Relaxed structures: P4/nmm BaZrN2(001) on P4mm PbTiO3(210)

2 cells of BaZrN2(001) on 1 of PbTiO3(210), with [100] along [001]; the film is strained by +4.6% and −0.7% in the plane and −1.6% along its normal. The learned potential PET-MAD placed the film on the substrate, for up to three pairs of terminations. DFT then relaxed up to 6 Å on each side of the interface, with the rest of the substrate held and the rest of the film rigid, and the same atoms of each slab alone.

The interface (12 Ba, 24 N, 33 O, 11 Pb, 11 Ti and 12 Zr atoms), relaxed in r2SCAN+rVV10:
103
Lattice="4.1329 0 0 0 8.7102 0 0 0 56" pbc="T T F"
O 2.487 1.316 6.675
Pb 0.225 5.2 7.082
O 0.367 2.899 7.721
O 2.536 7.063 7.685
Ti 2.187 2.605 7.84
Pb 3.989 0.124 7.869
O 2.481 4.507 8.187
O 0.429 6.029 9.259
Ti 2.269 6.264 9.296
O 2.516 1.748 9.425
O 2.512 7.815 10.329
Pb 0.052 3.524 10.409
Ti 2.203 0.833 11.132
O 2.556 5.167 11.096
O 0.447 0.874 11.176
O 2.542 2.613 11.998
Pb 0.016 6.968 11.998
O 2.542 0 12.869
O 0.443 4.355 12.869
Ti 2.231 4.355 12.869
Pb 0.016 1.742 13.74
O 2.542 6.097 13.74
O 2.542 3.484 14.611
O 0.443 7.839 14.611
Ti 2.231 7.839 14.611
O 2.542 0.871 15.482
Pb 0.016 5.226 15.482
O 0.443 2.613 16.353
Ti 2.231 2.613 16.353
O 2.542 6.968 16.353
Pb 0.016 0 17.224
O 2.542 4.355 17.224
O 2.542 1.742 18.095
O 0.443 6.097 18.095
Ti 2.231 6.097 18.095
Pb 0.016 3.484 18.966
O 2.542 7.839 18.966
O 0.443 0.871 19.837
Ti 2.231 0.871 19.837
O 2.542 5.226 19.837
O 2.544 2.638 20.719
Pb 0.001 7.001 20.684
O 2.55 0.088 21.565
Ti 2.244 4.323 21.581
O 0.449 4.37 21.65
O 2.572 6.111 22.33
Pb 0.046 1.641 22.477
O 0.385 7.883 23.287
O 2.566 3.576 23.422
Ti 2.206 7.775 23.363
Pb 0.008 5.216 23.941
O 2.526 0.769 24.378
O 2.372 6.83 24.839
O 0.529 2.756 25.108
Ti 2.346 2.392 25.168
Ba 0.127 8.189 26.253
N 2.6 2.232 27.046
Ba 0.626 4.403 27.286
N 2.815 6.257 27.453
Zr 2.662 2.041 29.126
Zr 2.698 6.453 29.345
N 2.68 4.177 29.849
N 0.613 2.073 29.924
N 2.688 8.663 29.866
N 0.614 6.411 30.152
Zr 0.618 8.627 30.631
Zr 0.615 4.224 30.659
N 0.617 4.25 32.623
N 0.617 8.605 32.623
Ba 2.683 2.071 32.778
Ba 2.683 6.426 32.778
Ba 0.616 4.249 35.317
Ba 0.616 8.604 35.317
N 2.683 2.072 35.472
N 2.683 6.428 35.472
Zr 2.683 2.072 37.453
Zr 2.683 6.427 37.453
N 2.683 4.251 38.072
N 2.683 8.606 38.072
N 0.617 2.073 38.251
N 0.617 6.428 38.251
Zr 0.617 4.25 38.869
Zr 0.617 8.605 38.869
N 0.617 4.25 40.85
N 0.617 8.605 40.85
Ba 2.683 2.071 41.005
Ba 2.683 6.426 41.005
Ba 0.616 4.249 43.544
Ba 0.616 8.604 43.544
N 2.683 2.072 43.699
N 2.683 6.428 43.699
Zr 2.683 2.072 45.676
Zr 2.683 6.427 45.676
N 2.685 4.247 46.264
N 2.685 8.602 46.264
N 0.617 2.071 46.482
N 0.617 6.426 46.482
Zr 0.617 4.248 47.076
Zr 0.617 8.604 47.076
N 0.613 4.247 49.041
N 0.613 8.602 49.041
Ba 2.691 2.065 49.332
Ba 2.691 6.42 49.332

The strained slab of P4/nmm BaZrN2(001) alone (12 Ba, 24 N and 12 Zr atoms), relaxed in r2SCAN+rVV10:
48
Lattice="4.1329 0 0 0 8.7102 0 0 0 35.84" pbc="T T F"
Ba 0.646 4.116 6.827
Ba 0.64 8.472 6.826
N 2.696 2.183 7.049
N 2.693 6.539 7.049
Zr 2.699 2.091 9.007
Zr 2.698 6.447 9.007
N 2.696 4.277 9.618
N 2.697 8.632 9.619
N 0.631 2.108 9.811
N 0.631 6.463 9.811
Zr 0.63 4.277 10.419
Zr 0.63 8.632 10.419
N 0.627 4.281 12.396
N 0.627 8.636 12.396
Ba 2.693 2.103 12.55
Ba 2.693 6.458 12.55
Ba 0.626 4.28 15.09
Ba 0.626 8.636 15.09
N 2.693 2.104 15.245
N 2.693 6.459 15.245
Zr 2.693 2.104 17.226
Zr 2.693 6.459 17.226
N 2.694 4.282 17.845
N 2.694 8.637 17.845
N 0.627 2.104 18.024
N 0.627 6.46 18.024
Zr 0.627 4.282 18.642
Zr 0.627 8.637 18.642
N 0.627 4.281 20.623
N 0.627 8.636 20.623
Ba 2.693 2.103 20.778
Ba 2.693 6.458 20.778
Ba 0.626 4.28 23.317
Ba 0.626 8.636 23.317
N 2.693 2.104 23.472
N 2.693 6.459 23.472
Zr 2.694 2.103 25.449
Zr 2.694 6.458 25.449
N 2.696 4.278 26.037
N 2.696 8.633 26.037
N 0.627 2.103 26.255
N 0.627 6.458 26.255
Zr 0.628 4.28 26.849
Zr 0.628 8.635 26.849
N 0.623 4.278 28.814
N 0.623 8.633 28.814
Ba 2.701 2.097 29.105
Ba 2.701 6.452 29.105

The interface (12 Ba, 24 N, 33 O, 11 Pb, 11 Ti and 12 Zr atoms), relaxed in r2SCAN+rVV10:
103
Lattice="4.1329 0 0 0 8.7102 0 0 0 56" pbc="T T F"
O 0.549 2.516 6.535
O 2.388 7.176 6.928
Ti 2.258 2.722 6.993
Pb 0.102 8.415 7.58
O 2.443 4.346 7.666
O 2.506 1.66 8.413
Ti 2.212 6.16 8.372
O 0.398 6.185 8.572
Pb 0.036 3.622 9.524
O 2.563 7.834 9.466
O 0.466 0.871 10.229
Ti 2.231 0.823 10.269
O 2.557 5.187 10.287
O 2.568 2.607 11.105
Pb 0.001 6.95 11.096
O 2.542 0 12.007
O 0.443 4.355 12.007
Ti 2.231 4.355 12.007
Pb 0.016 1.742 12.878
O 2.542 6.097 12.878
O 2.542 3.484 13.749
O 0.443 7.839 13.749
Ti 2.231 7.839 13.749
O 2.542 0.871 14.62
Pb 0.016 5.226 14.62
O 0.443 2.613 15.491
Ti 2.231 2.613 15.491
O 2.542 6.968 15.491
Pb 0.016 0 16.362
O 2.542 4.355 16.362
O 2.542 1.742 17.233
O 0.443 6.097 17.233
Ti 2.231 6.097 17.233
Pb 0.016 3.484 18.104
O 2.542 7.839 18.104
O 0.443 0.871 18.975
Ti 2.231 0.871 18.975
O 2.542 5.226 18.975
O 2.555 2.606 19.831
Pb 0.012 6.955 19.913
O 2.546 0.035 20.749
O 0.453 4.348 20.682
Ti 2.212 4.375 20.671
Pb 0.039 1.595 21.485
O 2.569 6.057 21.606
O 2.517 3.434 22.401
O 0.451 7.797 22.416
Ti 2.223 7.746 22.573
O 2.588 0.759 23.508
Pb 3.956 5.231 23.6
Ti 2.221 2.615 23.98
O 2.495 6.878 24.215
O 0.449 2.322 24.384
O 2.493 3.981 25.108
Pb 0.024 0.113 25.182
Ba 1.965 6.463 26.833
N 3.39 0.716 27.241
Ba 1.25 2.848 27.157
N 3.934 5.039 27.555
Zr 3.591 0.571 29.259
Zr 3.723 4.974 29.481
N 3.672 2.74 29.956
N 3.648 7.172 30.015
N 1.578 0.605 30.09
N 1.614 4.956 30.261
Zr 1.604 2.748 30.77
Zr 1.593 7.161 30.77
N 1.601 2.776 32.75
N 1.601 7.131 32.75
Ba 3.667 0.597 32.904
Ba 3.667 4.952 32.904
Ba 1.6 2.775 35.444
Ba 1.6 7.13 35.444
N 3.667 0.598 35.599
N 3.667 4.953 35.599
Zr 3.667 0.598 37.58
Zr 3.667 4.953 37.58
N 3.667 2.776 38.199
N 3.667 7.131 38.199
N 1.601 0.599 38.378
N 1.601 4.954 38.378
Zr 1.601 2.776 38.996
Zr 1.601 7.131 38.996
N 1.601 2.776 40.977
N 1.601 7.131 40.977
Ba 3.667 0.597 41.132
Ba 3.667 4.952 41.132
Ba 1.6 2.775 43.671
Ba 1.6 7.13 43.671
N 3.667 0.598 43.826
N 3.667 4.953 43.826
Zr 3.667 0.597 45.803
Zr 3.667 4.952 45.803
N 3.67 2.772 46.391
N 3.67 7.128 46.391
N 1.601 0.597 46.609
N 1.601 4.952 46.609
Zr 1.601 2.774 47.203
Zr 1.601 7.129 47.203
N 1.597 2.772 49.168
N 1.597 7.128 49.168
Ba 3.675 0.591 49.459
Ba 3.675 4.946 49.459
